Relaxed surfaces of Mg3In2Cl8 (P63mc)

Miller indices refer to the conventional cell with roughly a = 7.3 Å, c = 15.1 Å. A slab's termination, or an adsorbate's site, needn't be the most stable one. Unless it was free, the lattice is the bulk crystal's, which may come from another functional.

A (21-33) slab (80 Cl, 20 In and 30 Mg atoms), relaxed in r2SCAN+rVV10 with the first 65 atoms held:
130
Lattice="16.865 0 0 -1.5823 19.264 0 0 0 28.1271" pbc="T T F"
Cl 2.438 3.729 11.427
Cl 13.357 10.176 11.521
Cl 1.622 13.272 11.495
Cl 14.12 0.442 11.599
In 6.674 14.401 11.642
Cl 10.054 9.181 12.205
Cl 9.276 18.771 12.153
Cl 4.967 5.949 12.275
In 15.812 12.381 12.337
Cl 4.105 15.625 12.307
Mg 12.109 1.7 12.383
Mg 2.881 11.327 12.394
Mg 11.313 11.315 12.396
Cl 1.672 7.02 12.474
Cl 0.843 16.693 12.514
Cl 13.399 3.871 12.636
Cl 12.594 13.453 12.564
In 15.106 8.167 12.723
In 7.379 10.303 12.697
Cl 10.104 2.93 13.184
Cl 4.161 9.371 13.272
Cl 9.288 12.472 13.252
Cl 3.342 18.902 13.349
Mg 2.89 5.09 13.456
Mg 11.323 5.078 13.458
Mg 2.094 14.705 13.469
Cl 0.856 10.526 13.589
Cl 1.622 0.804 13.658
Cl 11.774 16.972 13.684
In 6.674 1.933 13.805
Cl 12.537 7.239 13.761
Cl 9.276 6.303 14.316
Cl 3.384 12.746 14.438
Cl 8.472 15.978 14.367
Cl 4.105 3.157 14.469
Mg 10.527 8.496 14.546
In 14.23 19.178 14.499
Cl 0.089 13.816 14.637
Mg 1.298 18.124 14.556
Mg 9.731 18.111 14.559
Cl 12.594 0.985 14.727
Cl 0.843 4.225 14.676
Cl 11.817 10.668 14.798
In 13.524 14.964 14.886
In 5.797 17.1 14.86
Cl 8.522 9.726 15.346
Cl 9.288 0.005 15.414
Cl 2.579 16.167 15.435
Cl 3.342 6.434 15.512
Mg 2.094 2.238 15.631
Mg 1.308 11.886 15.619
Mg 9.74 11.874 15.621
Cl 11.774 4.505 15.847
Cl 0.039 7.6 15.82
Cl -0.727 17.322 15.752
Cl 10.955 14.035 15.924
In 5.091 8.73 15.967
Cl 8.472 3.51 16.53
Cl 7.693 13.1 16.478
Cl 3.384 0.278 16.6
Cl 2.522 9.954 16.632
Mg 9.731 5.644 16.721
Mg 1.298 5.656 16.719
In 14.23 6.71 16.662
Mg 8.944 15.292 16.708
Cl 5.886 0.066 7.373
In 1.216 18.171 7.496
In 9.633 15.726 7.863
Cl 12.763 14.695 8.12
Cl 15.176 18.263 8.203
Cl 4.314 3.188 8.289
Cl 6.744 16.038 8.375
Mg 4.975 17.435 8.632
Mg 13.398 16.896 8.72
Cl 11.346 18.069 8.794
Cl 2.919 16.349 9.123
Cl 3.782 6.69 9.292
Mg 5.267 1.31 9.407
Cl 15.273 3.434 9.485
In 0.261 5.818 9.779
Cl 11.855 2.469 9.963
Cl 10.8 12.14 10.021
Cl 3.286 0.122 10.12
Cl 14.384 6.623 10.232
Mg 4.331 4.589 10.275
In 9.32 3.635 10.366
Mg 13.259 4.524 10.357
Cl 2.544 9.91 10.401
Mg 11.974 14.117 10.387
In -0.036 1.309 10.617
Cl 5.116 18.753 10.595
Cl 10.068 15.578 10.715
Cl 11.077 5.667 10.993
Cl 13.535 16.3 10.986
Cl 5.982 2.861 11.106
Mg 11.357 17.584 11.344
Mg 3.517 7.98 11.35
Cl 5.104 12.245 11.409
Mg 2.89 17.521 11.378
Cl 0.062 1.312 16.741
Cl -0.761 10.929 16.732
Cl 11.007 7.728 16.91
Cl 10.234 17.494 16.975
In 13.378 2.416 17.15
In 5.508 4.527 17.124
Cl 2.553 3.68 17.62
Mg 0.478 9.143 17.58
Cl 7.694 6.705 17.666
Cl 1.763 13.155 17.666
Mg 8.09 18.712 17.725
Cl 7.196 16.489 17.878
Mg -0.132 18.681 17.865
Cl 16.172 4.848 17.965
Cl 10.262 11.28 18.001
In 2.96 15.426 18.345
Cl 11 1.353 18.552
Cl 2.003 7.1 18.647
Cl 7.788 0.616 18.69
Mg 8.94 2.712 18.729
Cl 0.531 16.709 18.897
Cl 10.433 4.808 19.028
Cl 15.761 8.285 19.293
In 11.353 9.387 19.428
Mg 0.053 6.27 19.749
Mg 8.492 6.033 19.81
Cl 1.157 0.743 19.856
Cl 7.341 3.964 20.103
In 2.569 2.871 20.644
Cl 9.073 7.863 20.97
Cl 0.496 4.842 21.45

A (11-24) slab (64 Cl, 16 In and 24 Mg atoms), relaxed in r2SCAN+rVV10 with the first 48 atoms held:
104
Lattice="12.6538 0 0 0 21.0843 0 0 0 26.9835" pbc="T T F"
Cl 2.176 9.961 11.271
Cl 8.436 9.951 11.261
Cl 4.218 20.493 11.261
Cl 10.478 20.503 11.271
Cl 11.562 2.718 11.819
Cl 1.092 13.261 11.819
Cl 5.235 2.628 11.913
In 6.327 5.338 11.894
Cl 7.419 13.17 11.913
In 6.327 15.88 11.894
Mg 6.339 0.41 12.223
Mg 6.314 10.952 12.223
In 10.545 5.903 12.437
In 2.109 16.445 12.437
Cl 5.239 8.735 12.546
Cl 7.415 19.277 12.546
Cl 11.566 8.655 12.629
Cl 1.088 19.197 12.629
Cl 2.184 1.407 13.183
Cl 8.436 1.441 13.215
Cl 10.469 11.95 13.183
Cl 4.218 11.984 13.215
Mg 3.17 9.693 13.532
Mg 9.497 9.678 13.548
Mg 3.157 20.221 13.548
Mg 9.484 20.236 13.532
Cl 2.109 7.419 13.895
Cl 8.502 7.429 13.904
Cl 4.151 17.972 13.904
Cl 10.545 17.962 13.895
Cl 11.562 0.097 14.547
Cl 5.235 0.187 14.452
In 0 2.807 14.528
Cl 1.092 10.639 14.547
Cl 7.419 10.729 14.452
In 0 13.349 14.528
Mg 12.641 8.42 14.857
Mg 0.012 18.962 14.857
In 4.218 3.371 15.07
In 8.436 13.913 15.07
Cl 11.566 6.204 15.18
Cl 1.088 16.746 15.18
Cl 5.239 6.124 15.263
Cl 7.415 16.666 15.263
Cl 4.143 9.418 15.816
Cl 10.545 9.452 15.849
Cl 2.109 19.994 15.849
Cl 8.511 19.96 15.816
In 2.105 0.405 7.22
In 10.549 10.947 7.22
Cl 0.917 3.13 7.43
Cl 11.737 13.672 7.43
Cl 4.053 5.765 7.761
Cl 8.601 16.307 7.761
Mg 2.932 3.965 8.402
Mg 9.721 14.507 8.402
Cl 4.122 1.907 8.606
Cl 8.532 12.45 8.606
Cl 10.512 1.951 8.712
Cl 2.142 12.493 8.712
Mg 12.586 2.489 9.654
Mg 0.068 13.031 9.654
In 4.153 8.549 9.834
In 8.501 19.091 9.834
Cl 1.201 0.47 9.865
Cl 11.453 11.012 9.865
Cl 7.368 0.662 9.995
Cl 5.285 11.204 9.995
Cl 1.962 3.829 10.607
Cl 10.691 14.371 10.607
Cl 8.422 4.051 10.795
Cl 4.232 14.593 10.795
Mg 3.186 1.61 10.948
Mg 9.396 1.759 10.887
Mg 9.468 12.152 10.948
Mg 3.258 12.301 10.887
Mg 3.14 7.235 16.157
Mg 9.514 17.777 16.157
Mg 9.572 7.073 16.35
Mg 3.082 17.615 16.35
Cl 8.355 4.92 16.501
Cl 4.298 15.462 16.501
Cl 2.205 4.915 16.556
Cl 10.448 15.457 16.556
In 6.362 0.108 17.14
Cl 1.112 8.199 17.086
In 6.292 10.651 17.14
Cl 11.542 18.741 17.086
Mg 6.395 5.944 17.332
Mg 6.259 16.486 17.332
Cl 7.512 8.088 17.431
Cl 5.142 18.63 17.431
Cl 5.318 3.883 18.233
Cl 7.336 14.425 18.233
Cl 4.323 7.109 18.431
Cl 8.331 17.651 18.431
Cl 10.572 6.806 18.536
Cl 2.081 17.348 18.536
Mg 3.262 4.982 18.699
Mg 9.392 15.524 18.699
In 0.129 7.591 19.806
In 12.525 18.133 19.806
Cl 1.629 4.966 20.245
Cl 11.025 15.508 20.245

A (11-26) slab (80 Cl, 20 In and 30 Mg atoms), relaxed in r2SCAN+rVV10 with the first 62 atoms held:
130
Lattice="12.6538 0 0 0 26.6723 0 0 0 28.2688" pbc="T T F"
Cl 11.566 9.422 12
Cl 7.415 22.758 12
Cl 5.239 9.327 12.066
Mg 12.641 11.659 12.121
Cl 1.088 22.664 12.066
Mg 6.339 24.995 12.121
Cl 11.562 0.666 12.181
Cl 7.419 14.002 12.181
Cl 5.235 0.559 12.255
Cl 1.092 13.895 12.255
In 6.327 3.219 12.772
In 0 16.555 12.772
Cl 2.176 7.874 13.074
Cl 8.436 7.866 13.062
Cl 4.151 21.21 13.074
Cl 10.545 21.202 13.062
Mg 3.17 10.149 13.168
Mg 9.497 10.167 13.156
Mg 3.157 23.485 13.168
Mg 9.484 23.503 13.156
Cl 4.143 12.448 13.259
Cl 10.545 12.474 13.297
Cl 2.184 25.784 13.259
Cl 8.436 25.811 13.297
In 10.545 3.666 13.415
In 8.436 17.002 13.415
Cl 11.566 6.326 14.147
Cl 5.239 6.421 14.082
Cl 7.415 19.662 14.147
Cl 1.088 19.757 14.082
Mg 6.314 8.657 14.203
Mg 0.012 21.993 14.203
Cl 7.419 10.893 14.337
Cl 1.092 11.001 14.262
Cl 11.562 24.229 14.337
Cl 5.235 24.337 14.262
In 0 0.218 14.854
In 6.327 13.554 14.854
Cl 2.109 4.864 15.144
Cl 4.218 18.201 15.144
Cl 8.502 4.872 15.155
Mg 9.497 7.148 15.25
Mg 3.17 7.165 15.238
Cl 10.478 18.209 15.155
Mg 3.157 20.501 15.238
Mg 9.484 20.484 15.25
Cl 10.469 9.446 15.34
Cl 8.511 22.782 15.34
Cl 4.218 9.473 15.379
Cl 2.109 22.809 15.379
In 4.218 0.664 15.497
In 2.109 14 15.497
Cl 5.239 3.324 16.229
Cl 11.566 3.419 16.163
Cl 1.088 16.66 16.229
Cl 7.415 16.755 16.163
Mg 12.641 5.656 16.285
Cl 7.419 7.999 16.344
Mg 6.339 18.992 16.285
Cl 11.562 21.335 16.344
Cl 1.092 7.892 16.418
Cl 5.235 21.228 16.418
In 4.224 12.636 7.221
In 2.103 25.973 7.221
Cl 0.921 1.915 7.951
Cl 5.406 15.251 7.951
Cl 4.027 4.458 8.763
Cl 2.3 17.794 8.763
Cl 4.124 0.497 8.868
Cl 2.203 13.833 8.868
Cl 10.512 0.537 8.981
Cl 8.468 13.873 8.981
Mg 2.932 2.557 9.07
Mg 3.395 15.893 9.07
In 10.534 9.751 9.396
In 8.446 23.087 9.396
Cl 5.124 12.175 9.826
Cl 1.203 25.511 9.826
Mg 12.587 0.864 10.016
Cl 11.621 12.322 9.967
Mg 6.394 14.201 10.016
Cl 7.36 25.658 9.967
Cl 2.089 10.845 10.984
Cl 8.566 10.912 10.972
Cl 4.238 24.181 10.984
Cl 10.415 24.248 10.972
Mg 3.131 13.074 11.106
Mg 9.603 13.271 11.074
Mg 3.196 26.41 11.106
Mg 9.378 26.607 11.074
Cl 1.968 1.986 11.205
Cl 4.359 15.322 11.205
Cl 8.402 2.178 11.405
In 4.205 6.729 11.408
Cl 10.578 15.514 11.405
In 2.122 20.066 11.408
In 12.577 10.392 16.881
In 6.404 23.728 16.881
Cl 2.212 1.915 17.241
Cl 8.351 1.879 17.192
Cl 10.629 15.215 17.192
Cl 4.115 15.251 17.241
Mg 3.17 4.29 17.33
Mg 3.157 17.627 17.33
Cl 10.529 6.426 17.447
Cl 4.165 6.52 17.407
Cl 8.452 19.762 17.447
Cl 2.162 19.856 17.407
Mg 9.569 4.023 17.475
Mg 9.412 17.359 17.475
Mg 6.402 2.735 18.218
Mg 12.579 16.071 18.218
Cl 1.125 5.019 18.425
Cl 5.202 18.355 18.425
Cl 5.303 0.555 18.707
Cl 1.024 13.891 18.707
Cl 7.533 4.793 18.758
Cl 11.447 18.129 18.758
In 6.419 7.437 18.9
In 12.561 20.773 18.9
Mg 3.251 1.566 19.359
Mg 3.076 14.902 19.359
Cl 4.326 3.695 19.522
Cl 2 17.031 19.522
Cl 10.6 3.294 19.551
Cl 8.381 16.631 19.551
Cl 1.621 1.237 20.876
Cl 4.706 14.574 20.876
In 0.118 3.882 20.967
In 6.209 17.218 20.967
